Relaxed structures from a DFT study of gaseous Se(iPr)Cl; name: chloro(isopropyl)selenium

They can include metastable forms and fragments. An ion may have rearranged or come apart. Learned potentials proposed many of the starting structures.

The neutral form of Se(iPr)Cl (3 C, 1 Cl, 7 H and 1 Se atoms, singlet), relaxed in ωB97X-D3(BJ):
12
pbc="F F F"
Se 0.021 -1.972 -0.844
C -0.03 -0.093 1.343
C 0.533 -0.261 -0.061
C 0.192 0.903 -0.98
H 0.271 -0.915 1.993
H -1.121 -0.06 1.313
H 0.325 0.847 1.776
H 1.622 -0.391 -0.013
H -0.89 0.979 -1.11
H 0.546 1.84 -0.541
H 0.648 0.781 -1.963
Cl -2.116 -1.659 -0.914

The cation of Se(iPr)Cl (3 C, 1 Cl, 7 H and 1 Se atoms, charge +1, doublet), relaxed in ωB97X-D3(BJ):
12
pbc="F F F"
Se 0.388 -1.893 -0.851
C -0.102 -0.14 1.348
C 0.575 -0.135 -0.018
C 0.075 0.942 -0.973
H 0.27 -0.933 1.998
H -1.185 -0.227 1.25
H 0.117 0.818 1.826
H 1.667 -0.099 0.082
H -1.006 0.876 -1.111
H 0.298 1.911 -0.521
H 0.568 0.904 -1.946
Cl -1.663 -2.022 -1.082

The anion of Se(iPr)Cl (3 C, 1 Cl, 7 H and 1 Se atoms, charge -1, doublet), relaxed in ωB97X-D3(BJ):
12
pbc="F F F"
Se 0.25 -2.016 -0.84
C -0.021 -0.123 1.323
C 0.624 -0.265 -0.051
C 0.211 0.867 -0.985
H 0.332 -0.903 2.001
H -1.104 -0.218 1.227
H 0.216 0.858 1.76
H 1.715 -0.263 0.059
H -0.864 0.81 -1.17
H 0.446 1.842 -0.535
H 0.727 0.788 -1.944
Cl -2.531 -1.378 -0.844
